Relaxed structures from a DFT study of a neutral Sn atom on Si's site in clean Si(001)-2×1, strained by −1.5% in its plane

They can include metastable forms and reference structures, such as a clean host or a free molecule. Learned potentials proposed many of the starting structures, and made any amorphous part.

A slab (H32Si223Sn), relaxed in r2SCAN+rVV10 with the first 64 atoms held:
256
Lattice="15.1441 0 0 0 15.1441 0 0 0 32.5" pbc="T T F"
H 1.122 1.893 6
H 2.664 1.893 6
H 4.908 1.893 6
H 6.45 1.893 6
H 8.694 1.893 6
H 10.236 1.893 6
H 12.48 1.893 6
H 14.022 1.893 6
H 1.122 5.679 6
H 2.664 5.679 6
H 4.908 5.679 6
H 6.45 5.679 6
H 8.694 5.679 6
H 10.236 5.679 6
H 12.48 5.679 6
H 14.022 5.679 6
H 1.122 9.465 6
H 2.664 9.465 6
H 4.908 9.465 6
H 6.45 9.465 6
H 8.694 9.465 6
H 10.236 9.465 6
H 12.48 9.465 6
H 14.022 9.465 6
H 1.122 13.251 6
H 2.664 13.251 6
H 4.908 13.251 6
H 6.45 13.251 6
H 8.694 13.251 6
H 10.236 13.251 6
H 12.48 13.251 6
H 14.022 13.251 6
Si 0 1.893 6.98
Si 3.786 1.893 6.98
Si 7.572 1.893 6.98
Si 11.358 1.893 6.98
Si 0 5.679 6.98
Si 3.786 5.679 6.98
Si 7.572 5.679 6.98
Si 11.358 5.679 6.98
Si 0 9.465 6.98
Si 3.786 9.465 6.98
Si 7.572 9.465 6.98
Si 11.358 9.465 6.98
Si 0 13.251 6.98
Si 3.786 13.251 6.98
Si 7.572 13.251 6.98
Si 11.358 13.251 6.98
Si 0 0 8.354
Si 3.786 0 8.354
Si 7.572 0 8.354
Si 11.358 0 8.354
Si 0 3.786 8.354
Si 3.786 3.786 8.354
Si 7.572 3.786 8.354
Si 11.358 3.786 8.354
Si 0 7.572 8.354
Si 3.786 7.572 8.354
Si 7.572 7.572 8.354
Si 11.358 7.572 8.354
Si 0 11.358 8.354
Si 3.786 11.358 8.354
Si 7.572 11.358 8.354
Si 11.358 11.358 8.354
Si 1.893 0 9.722
Si 5.679 0 9.73
Si 9.465 0 9.722
Si 13.251 0 9.73
Si 1.893 3.786 9.723
Si 5.679 3.786 9.73
Si 9.465 3.786 9.722
Si 13.251 3.786 9.73
Si 1.893 7.572 9.722
Si 5.679 7.572 9.729
Si 9.465 7.572 9.722
Si 13.251 7.572 9.73
Si 1.894 11.358 9.723
Si 5.679 11.358 9.73
Si 9.465 11.358 9.722
Si 13.251 11.358 9.73
Si 1.894 1.893 11.093
Si 5.68 1.893 11.106
Si 9.465 1.893 11.092
Si 13.251 1.893 11.107
Si 1.894 5.679 11.093
Si 5.679 5.679 11.106
Si 9.465 5.679 11.093
Si 13.251 5.679 11.106
Si 1.894 9.465 11.092
Si 5.68 9.465 11.106
Si 9.465 9.465 11.092
Si 13.251 9.465 11.107
Si 1.894 13.251 11.093
Si 5.679 13.251 11.106
Si 9.464 13.251 11.092
Si 13.249 13.251 11.105
Si 0.009 1.893 12.473
Si 3.779 1.893 12.473
Si 7.58 1.893 12.474
Si 11.349 1.893 12.474
Si 0.008 5.679 12.473
Si 3.779 5.68 12.474
Si 7.58 5.679 12.474
Si 11.349 5.679 12.473
Si 0.009 9.464 12.473
Si 3.779 9.465 12.473
Si 7.58 9.464 12.474
Si 11.349 9.465 12.473
Si 0.007 13.251 12.47
Si 3.78 13.252 12.475
Si 7.58 13.251 12.474
Si 11.348 13.251 12.473
Si 3.78 0.001 13.849
Si 7.589 0 13.848
Si 11.347 0 13.848
Si 0.009 3.786 13.847
Si 3.77 3.787 13.847
Si 7.581 3.786 13.848
Si 11.339 3.786 13.847
Si 0.017 7.571 13.847
Si 3.779 7.573 13.848
Si 7.59 7.572 13.848
Si 11.348 7.572 13.848
Si 0.009 11.359 13.844
Si 3.772 11.357 13.848
Si 7.581 11.358 13.847
Si 11.339 11.358 13.847
Si 0.017 15.142 13.845
Si 1.899 -0.001 15.245
Si 5.687 0.001 15.199
Si 1.889 3.787 15.246
Si 5.674 3.787 15.197
Si 9.459 3.786 15.25
Si 13.245 3.785 15.193
Si 1.898 7.573 15.247
Si 5.686 7.573 15.198
Si 13.255 7.571 15.195
Si 1.889 11.362 15.243
Si 5.677 11.357 15.199
Si 9.458 11.356 15.249
Si 13.246 11.356 15.19
Si 13.255 15.142 15.192
Si 9.468 0 15.25
Si 9.469 7.571 15.25
Si 1.889 1.893 16.628
Si 5.681 1.896 16.563
Si 9.462 1.894 16.636
Si 13.247 1.891 16.555
Si 1.894 5.68 16.632
Si 5.68 5.68 16.562
Si 9.464 5.678 16.636
Si 13.249 5.677 16.558
Si 1.889 9.47 16.626
Si 5.683 9.464 16.564
Si 9.462 9.464 16.637
Si 13.247 9.466 16.556
Si 9.465 13.25 16.633
Si 13.256 13.248 16.554
Si 1.903 13.252 16.631
Si 5.683 13.251 16.562
Si 3.818 1.893 17.964
Si 7.534 1.898 17.979
Si 11.395 1.892 17.97
Si 15.101 1.892 17.964
Si 3.824 5.683 17.972
Si 7.533 5.68 17.976
Si 11.395 5.674 17.972
Si 15.106 5.68 17.967
Si 3.818 9.478 17.962
Si 7.536 9.459 17.983
Si 11.394 9.462 17.971
Si 15.102 9.467 17.964
Si 11.4 13.243 17.962
Si 3.832 13.254 17.977
Si 7.536 13.251 17.976
Si 15.114 13.251 17.961
Si 3.828 0.008 19.348
Si 7.493 0.001 19.35
Si 3.857 3.782 19.338
Si 11.434 3.783 19.35
Si 15.098 3.784 19.337
Si 3.807 7.588 19.332
Si 11.385 7.567 19.344
Si 15.053 7.574 19.338
Si 11.443 11.356 19.344
Si 15.119 11.361 19.337
Si 11.4 15.134 19.332
Si 15.071 15.141 19.335
Si 7.538 3.792 19.358
Si 7.492 7.564 19.362
Si 3.878 11.361 19.351
Si 7.543 11.356 19.352
Si 1.87 0.005 20.6
Si 1.906 3.786 20.593
Si 9.493 3.777 20.621
Si 9.443 7.539 20.622
Si 1.854 7.584 20.594
Si 9.499 11.344 20.609
Si 1.927 11.362 20.601
Si 9.45 15.128 20.591
Si 5.656 0.014 20.841
Si 5.694 3.778 20.824
Si 13.275 3.789 20.833
Si 5.628 7.598 20.821
Si 13.215 7.567 20.827
Si 5.719 11.358 20.844
Si 13.291 11.362 20.819
Si 13.231 15.135 20.813
Si 9.485 1.868 21.945
Si 1.828 5.685 21.93
Si 1.898 1.898 21.951
Si 9.49 5.653 21.989
Si 9.478 9.443 21.952
Si 1.899 9.471 21.955
Si 9.469 13.242 21.957
Si 1.9 13.256 21.951
Si 13.266 1.879 22.223
Si 5.525 5.688 22.185
Si 13.264 9.469 22.224
Si 5.685 13.261 22.249
Si 13.26 13.252 22.236
Si 5.695 1.907 22.268
Si 13.231 5.682 22.255
Si 5.695 9.468 22.271
Si 0.104 1.779 23.5
Si 7.718 1.779 23.505
Si 3.685 2.018 23.512
Si 11.286 1.979 23.492
Si 3.589 5.567 23.484
Si 11.261 5.562 23.548
Si 0.072 5.796 23.507
Si 0.102 9.357 23.503
Si 7.713 9.42 23.522
Si 3.686 9.58 23.518
Si 11.28 9.571 23.487
Si 3.688 13.146 23.51
Si 11.269 13.135 23.505
Si 0.108 13.366 23.503
Si 7.674 13.412 23.518
Sn 7.538 5.869 23.759
Si 2.798 0.008 24.249
Si 0.972 3.79 24.246
Si 0.993 11.36 24.249
Si 8.593 11.431 24.218
Si 10.367 15.133 24.245
Si 2.761 7.586 24.25
Si 10.398 7.594 24.294
Si 8.661 3.7 24.383
Si 0.586 0.002 25.001
Si 8.161 0.017 25.029
Si 10.895 3.735 25.032
Si 3.181 3.796 25.009
Si 0.552 7.578 25.005
Si 3.203 11.365 25.007
Si 10.796 11.352 24.994
Si 8.266 7.856 25.24

A slab (H32Si223Sn), relaxed in r2SCAN+rVV10 with the first 64 atoms held:
256
Lattice="15.1441 0 0 0 15.1441 0 0 0 32.5" pbc="T T F"
H 1.122 1.893 6
H 2.664 1.893 6
H 4.908 1.893 6
H 6.45 1.893 6
H 8.694 1.893 6
H 10.236 1.893 6
H 12.48 1.893 6
H 14.022 1.893 6
H 1.122 5.679 6
H 2.664 5.679 6
H 4.908 5.679 6
H 6.45 5.679 6
H 8.694 5.679 6
H 10.236 5.679 6
H 12.48 5.679 6
H 14.022 5.679 6
H 1.122 9.465 6
H 2.664 9.465 6
H 4.908 9.465 6
H 6.45 9.465 6
H 8.694 9.465 6
H 10.236 9.465 6
H 12.48 9.465 6
H 14.022 9.465 6
H 1.122 13.251 6
H 2.664 13.251 6
H 4.908 13.251 6
H 6.45 13.251 6
H 8.694 13.251 6
H 10.236 13.251 6
H 12.48 13.251 6
H 14.022 13.251 6
Si 0 1.893 6.98
Si 3.786 1.893 6.98
Si 7.572 1.893 6.98
Si 11.358 1.893 6.98
Si 0 5.679 6.98
Si 3.786 5.679 6.98
Si 7.572 5.679 6.98
Si 11.358 5.679 6.98
Si 0 9.465 6.98
Si 3.786 9.465 6.98
Si 7.572 9.465 6.98
Si 11.358 9.465 6.98
Si 0 13.251 6.98
Si 3.786 13.251 6.98
Si 7.572 13.251 6.98
Si 11.358 13.251 6.98
Si 0 0 8.354
Si 3.786 0 8.354
Si 7.572 0 8.354
Si 11.358 0 8.354
Si 0 3.786 8.354
Si 3.786 3.786 8.354
Si 7.572 3.786 8.354
Si 11.358 3.786 8.354
Si 0 7.572 8.354
Si 3.786 7.572 8.354
Si 7.572 7.572 8.354
Si 11.358 7.572 8.354
Si 0 11.358 8.354
Si 3.786 11.358 8.354
Si 7.572 11.358 8.354
Si 11.358 11.358 8.354
Si 1.893 0 9.723
Si 5.679 0 9.729
Si 9.465 0 9.723
Si 13.251 0.002 9.729
Si 1.893 3.786 9.723
Si 5.679 3.786 9.729
Si 9.465 3.786 9.723
Si 13.251 3.786 9.73
Si 1.893 7.572 9.723
Si 5.679 7.572 9.729
Si 9.465 7.572 9.723
Si 13.251 7.572 9.73
Si 1.893 11.358 9.723
Si 5.679 11.358 9.729
Si 9.465 11.358 9.723
Si 13.251 11.357 9.729
Si 1.893 1.893 11.093
Si 5.679 1.893 11.105
Si 9.465 1.893 11.093
Si 13.251 1.894 11.107
Si 1.893 5.679 11.093
Si 5.679 5.679 11.106
Si 9.465 5.679 11.093
Si 13.251 5.679 11.106
Si 1.893 9.465 11.093
Si 5.679 9.465 11.105
Si 9.465 9.465 11.093
Si 13.251 9.464 11.107
Si 1.893 13.251 11.093
Si 5.679 13.251 11.105
Si 9.465 13.251 11.094
Si 13.251 13.251 11.101
Si 0.008 1.893 12.474
Si 3.779 1.894 12.473
Si 7.579 1.893 12.473
Si 11.35 1.894 12.474
Si 0.008 5.679 12.474
Si 3.778 5.679 12.474
Si 7.58 5.679 12.474
Si 11.351 5.679 12.474
Si 0.008 9.464 12.474
Si 3.779 9.465 12.473
Si 7.579 9.464 12.473
Si 11.35 9.465 12.474
Si 0.004 13.251 12.47
Si 3.779 13.252 12.473
Si 7.579 13.251 12.473
Si 11.354 13.252 12.47
Si 3.771 0.001 13.847
Si 7.579 0 13.847
Si 11.344 -0.001 13.846
Si 0.017 3.786 13.849
Si 3.778 3.786 13.848
Si 7.589 3.786 13.848
Si 11.35 3.788 13.85
Si 0.009 7.571 13.849
Si 3.77 7.573 13.848
Si 7.58 7.572 13.848
Si 11.341 7.572 13.849
Si 0.014 11.359 13.845
Si 3.779 11.358 13.847
Si 7.587 11.358 13.847
Si 11.353 11.36 13.845
Si 0.006 15.142 13.845
Si 5.674 0.001 15.198
Si 13.246 0.004 15.199
Si 1.899 3.786 15.248
Si 5.684 3.785 15.197
Si 9.469 3.787 15.249
Si 13.256 3.787 15.198
Si 1.889 7.571 15.249
Si 5.674 7.573 15.197
Si 9.46 7.572 15.248
Si 13.246 7.571 15.198
Si 1.896 11.362 15.241
Si 5.684 11.357 15.198
Si 9.472 11.363 15.241
Si 13.256 11.355 15.199
Si 1.886 15.139 15.241
Si 9.462 15.141 15.241
Si 1.886 1.885 16.623
Si 5.679 1.894 16.564
Si 9.471 1.887 16.624
Si 13.251 1.897 16.567
Si 1.897 5.679 16.636
Si 5.679 5.679 16.561
Si 9.462 5.68 16.636
Si 13.251 5.679 16.563
Si 1.888 9.471 16.624
Si 5.679 9.464 16.564
Si 9.472 9.473 16.623
Si 13.252 9.461 16.567
Si 1.899 13.25 16.631
Si 5.679 13.251 16.563
Si 9.46 13.252 16.631
Si 13.251 13.251 16.557
Si 3.811 1.88 17.96
Si 7.547 1.887 17.963
Si 11.391 1.896 17.975
Si 15.11 1.897 17.975
Si 3.828 5.678 17.976
Si 7.531 5.68 17.976
Si 11.393 5.679 17.972
Si 15.11 5.679 17.972
Si 3.812 9.471 17.963
Si 7.548 9.478 17.96
Si 11.393 9.461 17.975
Si 15.111 9.462 17.975
Si 3.827 13.25 17.977
Si 15.111 13.249 17.962
Si 7.531 13.252 17.977
Si 11.391 13.254 17.962
Si 3.801 3.769 19.331
Si 7.507 3.775 19.337
Si 3.852 7.583 19.337
Si 7.558 7.59 19.331
Si 11.39 11.363 19.335
Si 15.069 11.361 19.341
Si 11.434 15.141 19.341
Si 15.113 15.139 19.335
Si 3.87 -0.001 19.354
Si 7.534 0.003 19.352
Si 11.383 3.791 19.352
Si 15.069 3.792 19.354
Si 11.434 7.566 19.354
Si 15.119 7.567 19.352
Si 3.824 11.355 19.352
Si 7.488 11.359 19.354
Si 9.489 0.005 20.607
Si 1.867 3.792 20.626
Si 9.435 3.803 20.628
Si 1.923 7.555 20.628
Si 9.491 7.566 20.626
Si 1.869 11.353 20.606
Si 9.441 11.365 20.602
Si 1.917 15.137 20.602
Si 5.645 3.674 20.768
Si 13.219 3.787 20.827
Si 13.284 7.571 20.827
Si 5.713 7.685 20.768
Si 5.649 11.368 20.85
Si 13.221 11.368 20.812
Si 13.282 15.134 20.812
Si 5.71 15.135 20.85
Si 1.883 1.884 21.95
Si 9.466 1.898 21.958
Si 1.871 5.672 22.009
Si 9.487 5.685 22.009
Si 1.893 9.46 21.958
Si 9.476 9.474 21.95
Si 1.893 13.247 21.958
Si 9.464 13.255 21.959
Si 13.25 1.879 22.217
Si 13.251 5.679 22.245
Si 13.253 9.479 22.217
Si 13.251 13.251 22.239
Si 5.678 1.871 22.271
Si 5.681 9.487 22.271
Si 5.679 13.251 22.258
Sn 5.679 5.679 22.35
Si 3.654 1.817 23.515
Si 11.27 1.782 23.487
Si 0.082 1.981 23.492
Si 7.692 1.999 23.528
Si 0.063 5.549 23.535
Si 11.294 5.809 23.535
Si 3.667 9.359 23.528
Si 11.277 9.377 23.492
Si 7.705 9.542 23.515
Si 0.089 9.576 23.486
Si 0.097 13.126 23.507
Si 7.675 13.121 23.519
Si 3.683 13.382 23.519
Si 11.261 13.376 23.507
Si 7.829 5.533 23.702
Si 3.529 5.826 23.702
Si 2.784 11.377 24.248
Si 10.374 11.371 24.25
Si 0.985 15.131 24.25
Si 8.574 15.125 24.248
Si 2.694 3.779 24.338
Si 10.433 3.784 24.285
Si 0.926 7.574 24.283
Si 8.665 7.579 24.338
Si 3.193 0.021 25.008
Si 10.785 0.012 25.001
Si 0.471 3.742 25.027
Si 10.887 7.615 25.026
Si 0.572 11.345 25.002
Si 8.166 11.337 25.009
Si 8.257 3.7 25.115
Si 3.101 7.659 25.114

A slab (H32Si223Sn), relaxed in r2SCAN+rVV10 with the first 64 atoms held:
256
Lattice="15.1441 0 0 0 15.1441 0 0 0 32.5" pbc="T T F"
H 1.122 1.893 6
H 2.664 1.893 6
H 4.908 1.893 6
H 6.45 1.893 6
H 8.694 1.893 6
H 10.236 1.893 6
H 12.48 1.893 6
H 14.022 1.893 6
H 1.122 5.679 6
H 2.664 5.679 6
H 4.908 5.679 6
H 6.45 5.679 6
H 8.694 5.679 6
H 10.236 5.679 6
H 12.48 5.679 6
H 14.022 5.679 6
H 1.122 9.465 6
H 2.664 9.465 6
H 4.908 9.465 6
H 6.45 9.465 6
H 8.694 9.465 6
H 10.236 9.465 6
H 12.48 9.465 6
H 14.022 9.465 6
H 1.122 13.251 6
H 2.664 13.251 6
H 4.908 13.251 6
H 6.45 13.251 6
H 8.694 13.251 6
H 10.236 13.251 6
H 12.48 13.251 6
H 14.022 13.251 6
Si 0 1.893 6.98
Si 3.786 1.893 6.98
Si 7.572 1.893 6.98
Si 11.358 1.893 6.98
Si 0 5.679 6.98
Si 3.786 5.679 6.98
Si 7.572 5.679 6.98
Si 11.358 5.679 6.98
Si 0 9.465 6.98
Si 3.786 9.465 6.98
Si 7.572 9.465 6.98
Si 11.358 9.465 6.98
Si 0 13.251 6.98
Si 3.786 13.251 6.98
Si 7.572 13.251 6.98
Si 11.358 13.251 6.98
Si 0 0 8.354
Si 3.786 0 8.354
Si 7.572 0 8.354
Si 11.358 0 8.354
Si 0 3.786 8.354
Si 3.786 3.786 8.354
Si 7.572 3.786 8.354
Si 11.358 3.786 8.354
Si 0 7.572 8.354
Si 3.786 7.572 8.354
Si 7.572 7.572 8.354
Si 11.358 7.572 8.354
Si 0 11.358 8.354
Si 3.786 11.358 8.354
Si 7.572 11.358 8.354
Si 11.358 11.358 8.354
Si 1.893 0 9.723
Si 5.679 0 9.729
Si 9.465 0 9.723
Si 13.251 0.002 9.729
Si 1.893 3.786 9.723
Si 5.679 3.786 9.729
Si 9.465 3.786 9.723
Si 13.251 3.786 9.73
Si 1.893 7.572 9.723
Si 5.679 7.572 9.729
Si 9.465 7.572 9.723
Si 13.251 7.572 9.73
Si 1.893 11.358 9.723
Si 5.679 11.358 9.729
Si 9.465 11.358 9.723
Si 13.251 11.357 9.729
Si 1.893 1.893 11.093
Si 5.679 1.894 11.106
Si 9.465 1.893 11.093
Si 13.251 1.894 11.107
Si 1.893 5.679 11.094
Si 5.679 5.679 11.106
Si 9.465 5.679 11.094
Si 13.251 5.679 11.106
Si 1.893 9.465 11.093
Si 5.679 9.465 11.106
Si 9.465 9.465 11.093
Si 13.251 9.464 11.107
Si 1.893 13.251 11.094
Si 5.679 13.251 11.105
Si 9.465 13.251 11.094
Si 13.251 13.251 11.101
Si 0.008 1.894 12.474
Si 3.779 1.894 12.473
Si 7.58 1.893 12.473
Si 11.35 1.894 12.474
Si 0.007 5.679 12.474
Si 3.779 5.68 12.474
Si 7.579 5.679 12.474
Si 11.351 5.679 12.474
Si 0.008 9.464 12.474
Si 3.779 9.465 12.473
Si 7.579 9.465 12.473
Si 11.35 9.465 12.474
Si 0.004 13.251 12.47
Si 3.779 13.252 12.473
Si 7.579 13.251 12.473
Si 11.354 13.251 12.47
Si 3.779 0.001 13.847
Si 7.588 0 13.847
Si 11.353 -0.001 13.845
Si 0.009 3.787 13.849
Si 3.77 3.786 13.848
Si 7.58 3.786 13.848
Si 11.341 3.787 13.849
Si 0.017 7.571 13.849
Si 3.778 7.573 13.848
Si 7.589 7.572 13.848
Si 11.35 7.572 13.849
Si 0.005 11.36 13.845
Si 3.771 11.358 13.847
Si 7.579 11.358 13.847
Si 11.344 11.36 13.845
Si 0.014 15.143 13.845
Si 5.684 0.001 15.198
Si 13.256 0.004 15.199
Si 1.889 3.787 15.249
Si 5.674 3.785 15.198
Si 9.46 3.786 15.249
Si 13.246 3.787 15.198
Si 1.899 7.572 15.248
Si 5.684 7.573 15.198
Si 9.469 7.571 15.249
Si 13.256 7.572 15.198
Si 1.886 11.363 15.241
Si 5.674 11.357 15.198
Si 9.462 11.362 15.241
Si 13.246 11.354 15.199
Si 1.896 15.141 15.241
Si 9.472 15.139 15.241
Si 1.888 1.887 16.624
Si 5.679 1.894 16.564
Si 9.472 1.885 16.623
Si 13.252 1.897 16.567
Si 1.897 5.68 16.636
Si 5.679 5.679 16.561
Si 9.462 5.678 16.636
Si 13.251 5.679 16.563
Si 1.886 9.473 16.623
Si 5.679 9.464 16.564
Si 9.471 9.471 16.624
Si 13.251 9.461 16.567
Si 1.899 13.252 16.631
Si 5.679 13.251 16.563
Si 9.46 13.25 16.631
Si 13.251 13.251 16.557
Si 3.812 1.886 17.963
Si 7.548 1.881 17.96
Si 11.392 1.896 17.975
Si 15.111 1.897 17.975
Si 3.827 5.68 17.977
Si 7.531 5.679 17.977
Si 11.393 5.678 17.972
Si 15.11 5.68 17.972
Si 3.81 9.477 17.96
Si 7.547 9.472 17.963
Si 11.391 9.461 17.975
Si 15.11 9.461 17.975
Si 11.392 13.248 17.962
Si 3.827 13.252 17.977
Si 7.532 13.251 17.978
Si 15.111 13.254 17.962
Si 3.852 3.774 19.337
Si 7.558 3.769 19.331
Si 3.801 7.589 19.331
Si 7.506 7.584 19.337
Si 11.434 11.36 19.341
Si 15.113 11.364 19.335
Si 11.39 15.138 19.336
Si 15.069 15.142 19.341
Si 3.824 0.003 19.352
Si 7.488 -0.001 19.354
Si 11.434 3.791 19.354
Si 15.12 3.792 19.352
Si 11.383 7.566 19.352
Si 15.069 7.567 19.354
Si 3.87 11.359 19.354
Si 7.534 11.356 19.352
Si 1.869 0.006 20.606
Si 1.923 3.804 20.628
Si 9.491 3.791 20.626
Si 1.867 7.567 20.626
Si 9.435 7.554 20.628
Si 1.917 11.366 20.602
Si 9.49 11.352 20.607
Si 9.441 15.136 20.602
Si 5.713 3.674 20.769
Si 13.284 3.788 20.826
Si 13.219 7.57 20.826
Si 5.645 7.684 20.768
Si 13.282 11.368 20.812
Si 13.221 15.133 20.812
Si 5.71 11.368 20.85
Si 5.648 15.134 20.85
Si 1.883 9.475 21.95
Si 1.892 1.899 21.958
Si 9.476 1.883 21.951
Si 1.871 5.687 22.009
Si 9.488 5.671 22.01
Si 9.466 9.459 21.958
Si 9.464 13.246 21.959
Si 1.894 13.257 21.958
Si 13.253 1.879 22.217
Si 13.252 5.679 22.245
Si 13.249 9.479 22.217
Si 13.251 13.251 22.239
Si 5.681 1.871 22.271
Si 5.677 9.487 22.272
Si 5.679 13.251 22.258
Sn 5.679 5.679 22.351
Si 0.088 1.78 23.487
Si 7.704 1.816 23.515
Si 3.666 2 23.527
Si 11.277 1.982 23.492
Si 11.295 5.551 23.535
Si 0.064 5.806 23.535
Si 0.082 9.374 23.492
Si 7.691 9.359 23.527
Si 3.654 9.541 23.515
Si 11.27 9.578 23.487
Si 3.683 13.121 23.519
Si 11.26 13.128 23.507
Si 0.098 13.373 23.507
Si 7.675 13.382 23.52
Si 3.529 5.533 23.704
Si 7.829 5.827 23.704
Si 8.573 11.377 24.248
Si 2.784 15.126 24.247
Si 10.373 15.133 24.249
Si 0.925 3.782 24.284
Si 8.664 3.779 24.335
Si 2.694 7.579 24.339
Si 10.434 7.576 24.284
Si 0.984 11.368 24.251
Si 0.572 0.011 25.001
Si 8.165 0.022 25.01
Si 10.887 3.744 25.026
Si 0.471 7.614 25.026
Si 3.193 11.336 25.009
Si 10.786 11.347 25.002
Si 3.101 3.699 25.115
Si 8.258 7.659 25.115
